Relaxed point defects in Sr2AlSbO6 (Fm-3m)

Each is one defect in a periodic cell, named by the atoms that it adds and removes. Nearby atoms may have rearranged, and its site needn't be the most stable one. Unless it was free, the lattice is the bulk crystal's, which may come from another functional.

One O vacancy (Al6O35Sb6Sr12, charge +2), loosely relaxed in r2SCAN:
59
Lattice="7.7711 3.8856 -3.8856 3.8856 -7.7711 -3.8856 -3.8856 -3.8856 -7.7711" pbc="T T T"
Sr 5.789 -5.802 -13.561
O 5.8 -7.832 -11.728
Al 3.872 -7.75 -11.669
O 3.888 -5.845 -11.653
O 7.765 -5.816 -11.68
O 5.863 -3.916 -11.658
O 4.017 -1.848 -11.661
O 1.983 -7.736 -11.644
Sb 3.903 -3.864 -11.649
Al 7.745 -3.909 -11.65
O 3.899 -7.785 -9.75
Sr 1.996 -5.865 -9.769
O 4.025 -0.007 -9.81
O 0 -7.772 -9.687
Sr 5.823 -5.845 -9.734
O -0.143 -3.884 -9.682
O 3.883 -3.873 -9.688
O 7.778 -3.882 -9.747
Sr 1.947 -1.929 -9.732
Sr 1.947 -9.643 -9.643
Sr 5.825 -2.012 -9.649
Sb 3.912 -7.769 -7.761
O 7.769 -5.855 -7.762
O -0.149 -5.802 -7.766
O 3.889 -5.805 -7.772
Sb 0.158 -3.888 -7.771
O 2.038 -3.889 -7.76
Al 3.922 -3.886 -7.775
O 5.79 -3.89 -7.782
Sb 7.737 -3.884 -7.774
O 9.693 -3.881 -7.765
Al 11.452 -3.885 -7.772
O -0.154 -1.978 -7.784
O 3.895 -1.974 -7.778
O 7.766 -1.912 -7.784
Sb 3.903 -0.012 -7.796
Al 7.744 -0.01 -7.753
O 1.918 -7.734 -7.734
O 5.863 0.009 -7.735
Sr 5.832 -5.763 -5.899
O -0.154 -3.889 -5.859
O 3.899 -3.896 -5.855
Sr 5.792 1.902 -5.858
Sr 1.955 -5.846 -5.815
O 7.757 -3.893 -5.804
Sr 1.997 -1.891 -5.793
Sr 5.824 -1.925 -5.815
O 3.879 0.001 -5.814
O 7.775 0.014 -5.846
O 4.009 -7.765 -5.743
O 4.019 -5.917 -3.888
O 1.919 -3.935 -3.932
Sb 3.912 -3.898 -3.891
O 0.009 -1.973 -3.883
O 3.89 -1.91 -3.883
O 1.983 -0.006 -3.914
Al 3.872 0.009 -3.909
O 5.8 0.059 -3.839
Sr 1.947 -2.016 -2.018

One O vacancy (Al6O35Sb6Sr12), loosely relaxed in r2SCAN:
59
Lattice="7.7711 3.8856 -3.8856 3.8856 -7.7711 -3.8856 -3.8856 -3.8856 -7.7711" pbc="T T T"
Sr 5.803 -5.811 -13.578
O 1.974 -7.732 -11.678
Al 3.876 -7.747 -11.66
O 5.821 -7.721 -11.737
O 3.873 -5.842 -11.654
O 7.8 -5.806 -11.675
Sb 3.895 -3.867 -11.659
Al 7.778 -3.906 -11.651
O 4.027 -1.865 -11.667
O 5.86 -3.936 -11.64
O 0.043 -3.894 -9.833
O 4.036 -0.003 -9.793
Sr 1.986 -9.675 -9.676
O 0.039 -7.805 -9.693
O 3.889 -7.753 -9.729
Sr 1.899 -5.793 -9.688
Sr 5.82 -5.845 -9.726
O 3.842 -3.868 -9.688
O 7.766 -3.901 -9.735
Sr 1.845 -2.005 -9.655
Sr 5.842 -1.981 -9.678
O 0.04 -5.948 -7.779
O 3.847 -5.793 -7.764
O 7.759 -5.842 -7.783
Sb -0.189 -3.886 -7.776
O 1.872 -3.883 -7.77
Al 3.828 -3.887 -7.775
O 5.769 -3.886 -7.787
Sb 7.746 -3.885 -7.774
O 9.718 -3.883 -7.761
Al 11.502 -3.885 -7.771
O 3.851 -1.975 -7.782
O 7.753 -1.925 -7.767
O 0.034 -1.827 -7.772
Sb 3.896 -0.004 -7.791
Al 7.777 -0.01 -7.755
O 1.949 -7.829 -7.712
Sb 3.909 -7.764 -7.746
O 5.859 -0.008 -7.712
Sr 1.86 -5.765 -5.895
Sr 5.844 -5.789 -5.871
O 3.857 -3.909 -5.869
Sr 1.902 -1.974 -5.866
O 7.81 0.007 -5.854
O 7.746 -3.866 -5.817
Sr 5.816 -1.933 -5.816
O 3.861 0.004 -5.817
Sr 5.804 1.918 -5.847
O 4.025 -7.769 -5.745
O 0.034 -3.874 -5.713
O 4.039 -5.914 -3.881
Sb 3.907 -3.912 -3.897
O 3.878 -1.931 -3.916
O 1.975 0.032 -3.916
Al 3.876 0.001 -3.913
O 5.821 0.067 -3.949
O 1.948 -3.961 -3.839
O 0.047 -1.968 -3.848
Sr 1.987 -1.984 -1.991

One O vacancy (Al6O35Sb6Sr12, charge +1, atomic moments summing to 0.7 μB), loosely relaxed in r2SCAN:
59
Lattice="7.7711 3.8856 -3.8856 3.8856 -7.7711 -3.8856 -3.8856 -3.8856 -7.7711" pbc="T T T"
Sr 5.79 -5.808 -13.575
O 5.804 -7.768 -11.747
Al 3.865 -7.749 -11.665
O 3.875 -5.844 -11.651
O 7.777 -5.809 -11.687
Sb 3.889 -3.865 -11.655
Al 7.756 -3.904 -11.651
O 4.018 -1.859 -11.672
O 1.97 -7.734 -11.65
O 5.856 -3.923 -11.639
O -0.008 -3.897 -9.777
O 4.037 -0.014 -9.805
Sr 1.959 -9.656 -9.662
O 0.002 -7.782 -9.692
O 3.897 -7.774 -9.739
Sr 1.94 -5.823 -9.726
Sr 5.811 -5.844 -9.729
O 3.84 -3.862 -9.691
O 7.777 -3.902 -9.741
Sr 1.882 -1.974 -9.69
Sr 5.824 -2.002 -9.665
Sb 3.902 -7.765 -7.753
O -0.02 -5.89 -7.765
O 7.756 -5.851 -7.771
O 3.855 -5.798 -7.776
Sb -0.02 -3.885 -7.778
O 1.934 -3.883 -7.757
Al 3.859 -3.886 -7.778
O 5.767 -3.891 -7.8
Sb 7.728 -3.887 -7.775
O 9.696 -3.89 -7.751
Al 11.467 -3.886 -7.772
O 3.866 -1.973 -7.777
O -0.034 -1.886 -7.792
O 7.752 -1.921 -7.783
Sb 3.891 -0.007 -7.8
Al 7.755 -0.011 -7.76
O 1.928 -7.789 -7.732
O 5.855 -0.002 -7.719
Sr 1.901 -5.801 -5.861
Sr 5.828 -5.775 -5.89
O 3.88 -3.909 -5.866
O 7.801 0.003 -5.854
Sr 5.793 1.912 -5.857
O -0.041 -3.879 -5.774
O 7.729 -3.869 -5.812
Sr 1.938 -1.939 -5.839
Sr 5.813 -1.932 -5.818
O 3.85 0.008 -5.821
O 4.003 -7.762 -5.745
O 4.025 -5.92 -3.879
O 1.928 -3.951 -3.891
Sb 3.901 -3.912 -3.899
O 0.023 -1.971 -3.861
O 3.873 -1.925 -3.913
O 1.971 0.013 -3.905
Al 3.865 0.002 -3.915
O 5.804 0.062 -3.919
Sr 1.958 -1.997 -2.008
